Relaxed crystal structures

KOsO3 (Pm-3m), relaxed in r2SCAN:
{"group": "Pm-3m", "cell": {"a": 3.892}, "sites": [["K", "1a", 0, 0, 0], ["Os", "1b", 0.5, 0.5, 0.5], ["O", "3c", 0, 0.5, 0.5]]}

SrTcO3 (Pm-3m), relaxed in r2SCAN:
{"group": "Pm-3m", "cell": {"a": 3.962}, "sites": [["Sr", "1a", 0, 0, 0], ["Tc", "1b", 0.5, 0.5, 0.5], ["O", "3c", 0, 0.5, 0.5]]}

KRuO3 (Pm-3m), relaxed in r2SCAN:
{"group": "Pm-3m", "cell": {"a": 3.88}, "sites": [["K", "1a", 0, 0, 0], ["Ru", "1b", 0.5, 0.5, 0.5], ["O", "3c", 0, 0.5, 0.5]]}

SrReO3 (Pm-3m), relaxed in r2SCAN:
{"group": "Pm-3m", "cell": {"a": 3.977}, "sites": [["Sr", "1a", 0, 0, 0], ["Re", "1b", 0.5, 0.5, 0.5], ["O", "3c", 0, 0.5, 0.5]]}

KNiH3 (Pm-3m), relaxed in r2SCAN:
{"group": "Pm-3m", "cell": {"a": 3.655}, "sites": [["K", "1a", 0, 0, 0], ["Ni", "1b", 0.5, 0.5, 0.5], ["H", "3c", 0, 0.5, 0.5]]}

KMnH3 (Pm-3m), relaxed in r2SCAN:
{"group": "Pm-3m", "cell": {"a": 3.952}, "sites": [["K", "1a", 0, 0, 0], ["Mn", "1b", 0.5, 0.5, 0.5], ["H", "3c", 0, 0.5, 0.5]]}

CaTcO3 (Pm-3m), relaxed in r2SCAN:
{"group": "Pm-3m", "cell": {"a": 3.917}, "sites": [["Ca", "1a", 0, 0, 0], ["Tc", "1b", 0.5, 0.5, 0.5], ["O", "3c", 0, 0.5, 0.5]]}

BaReO3 (Pm-3m), relaxed in r2SCAN:
{"group": "Pm-3m", "cell": {"a": 4.041}, "sites": [["Ba", "1a", 0, 0, 0], ["Re", "1b", 0.5, 0.5, 0.5], ["O", "3c", 0, 0.5, 0.5]]}

RaReO3 (Pm-3m), relaxed in r2SCAN:
{"group": "Pm-3m", "cell": {"a": 4.088}, "sites": [["Ra", "1a", 0, 0, 0], ["Re", "1b", 0.5, 0.5, 0.5], ["O", "3c", 0, 0.5, 0.5]]}
